Relaxed surfaces of CrRu3 (P63/mmc)

Miller indices refer to the conventional cell with roughly a = 5.4 Å, c = 4.2 Å. A slab's termination, or an adsorbate's site, needn't be the most stable one. Unless it was free, the lattice is the bulk crystal's, which may come from another functional.

A (0001) slab with O added as an adsorbate (Cr18ORu54), relaxed in RPBE with the first 36 atoms held:
73
Lattice="0 9.3752 0 -8.1192 4.6876 0 0 0 25.0642" pbc="T T F"
Ru -1.37 0.791 6.014
Ru -2.706 3.105 6.014
Ru -6.749 5.479 6.014
Ru -4.077 5.479 6.014
Ru -1.336 5.479 6.014
Ru -5.413 7.793 6.014
Ru 0 7.793 6.014
Ru -6.783 10.166 6.014
Ru -4.043 10.166 6.014
Cr -5.413 3.125 6.131
Cr 0 3.125 6.131
Cr -2.706 7.813 6.131
Cr -2.706 1.563 8.004
Cr -5.413 6.25 8.004
Cr 0 6.25 8.004
Ru 0 1.6 8.058
Ru -6.734 3.888 8.058
Ru -4.092 3.888 8.058
Ru -1.321 3.888 8.058
Ru -2.706 6.287 8.058
Ru -6.798 8.575 8.058
Ru -4.027 8.575 8.058
Ru -1.385 8.575 8.058
Ru -5.413 10.975 8.058
Ru -1.38 0.797 10.213
Ru -2.706 3.094 10.213
Ru -6.739 5.484 10.213
Ru -4.087 5.484 10.213
Ru -1.326 5.484 10.213
Ru -5.413 7.782 10.213
Ru 0 7.782 10.213
Ru -6.793 10.172 10.213
Ru -4.033 10.172 10.213
Cr -5.413 3.125 10.312
Cr 0 3.125 10.312
Cr -2.706 7.813 10.312
Cr -2.71 1.565 12.287
Ru -6.739 3.891 12.33
Ru -1.327 3.889 12.345
Cr -5.415 6.248 12.26
Ru -2.71 6.281 12.347
Cr 0 6.253 12.26
Ru -6.795 8.582 12.347
Ru -4.032 8.58 12.345
Ru -4.082 3.888 12.355
Ru -8.115 6.279 12.36
Ru -1.376 8.576 12.36
Ru -5.408 10.966 12.355
Ru -1.375 0.794 14.491
Cr -5.407 3.122 14.544
Ru -2.698 3.09 14.517
Ru -6.733 5.48 14.516
Ru -4.091 5.483 14.497
Ru -1.318 5.493 14.483
Ru -5.416 7.77 14.483
Ru -6.794 10.176 14.497
Ru -4.025 10.167 14.517
Ru -8.112 12.466 14.516
Cr -0.001 3.125 14.552
Cr -2.707 7.814 14.552
Cr -5.424 6.248 16.432
Cr -0.003 6.261 16.432
Cr -2.779 1.604 16.518
Ru -6.697 3.867 16.547
Ru -1.31 3.976 16.538
Ru -2.696 6.272 16.534
Ru -4.098 8.521 16.538
Ru -6.78 8.574 16.534
Ru -4.068 3.886 16.552
Ru -8.057 6.312 16.592
Ru -1.376 8.509 16.592
Ru -5.399 10.955 16.552
O -1.524 0.88 17.65

A (0001) slab with O added as an adsorbate (Cr18ORu54), relaxed in RPBE with the first 36 atoms held:
73
Lattice="0 9.3752 0 -8.1192 4.6876 0 0 0 25.0642" pbc="T T F"
Ru -1.37 0.791 6.014
Ru -2.706 3.105 6.014
Ru -6.749 5.479 6.014
Ru -4.077 5.479 6.014
Ru -1.336 5.479 6.014
Ru -5.413 7.793 6.014
Ru 0 7.793 6.014
Ru -6.783 10.166 6.014
Ru -4.043 10.166 6.014
Cr -5.413 3.125 6.131
Cr 0 3.125 6.131
Cr -2.706 7.813 6.131
Cr -2.706 1.563 8.004
Cr -5.413 6.25 8.004
Cr 0 6.25 8.004
Ru 0 1.6 8.058
Ru -6.734 3.888 8.058
Ru -4.092 3.888 8.058
Ru -1.321 3.888 8.058
Ru -2.706 6.287 8.058
Ru -6.798 8.575 8.058
Ru -4.027 8.575 8.058
Ru -1.385 8.575 8.058
Ru -5.413 10.975 8.058
Ru -1.38 0.797 10.213
Ru -2.706 3.094 10.213
Ru -6.739 5.484 10.213
Ru -4.087 5.484 10.213
Ru -1.326 5.484 10.213
Ru -5.413 7.782 10.213
Ru 0 7.782 10.213
Ru -6.793 10.172 10.213
Ru -4.033 10.172 10.213
Cr -5.413 3.125 10.312
Cr 0 3.125 10.312
Cr -2.706 7.813 10.312
Cr -2.707 1.562 12.266
Cr -5.412 6.25 12.266
Cr 0 6.251 12.266
Ru 0 1.59 12.361
Ru -6.739 3.894 12.353
Ru -4.084 3.889 12.353
Ru -1.33 3.893 12.361
Ru -2.703 6.28 12.353
Ru -6.789 8.58 12.361
Ru -4.035 8.576 12.353
Ru -1.381 8.582 12.353
Ru -5.416 10.968 12.353
Ru -1.381 0.803 14.512
Cr -5.413 3.125 14.537
Ru -2.702 3.09 14.512
Cr 0 3.125 14.487
Ru -6.738 5.49 14.512
Ru -4.083 5.482 14.499
Ru -1.321 5.482 14.512
Ru -5.417 7.778 14.512
Cr -2.706 7.813 14.537
Ru 0 7.786 14.499
Ru -6.798 10.17 14.512
Ru -4.037 10.17 14.499
Cr -5.349 6.214 16.433
Cr 0 6.323 16.433
Cr -2.77 10.901 16.433
Ru -6.748 3.91 16.548
Ru -4.066 3.889 16.548
Ru -2.694 6.264 16.548
Ru -4.053 8.576 16.548
Ru -1.372 8.597 16.548
Ru -5.425 10.952 16.548
Ru 0 1.511 16.618
Ru -1.398 3.932 16.618
Ru -6.721 8.62 16.618
O 0 3.125 17.789
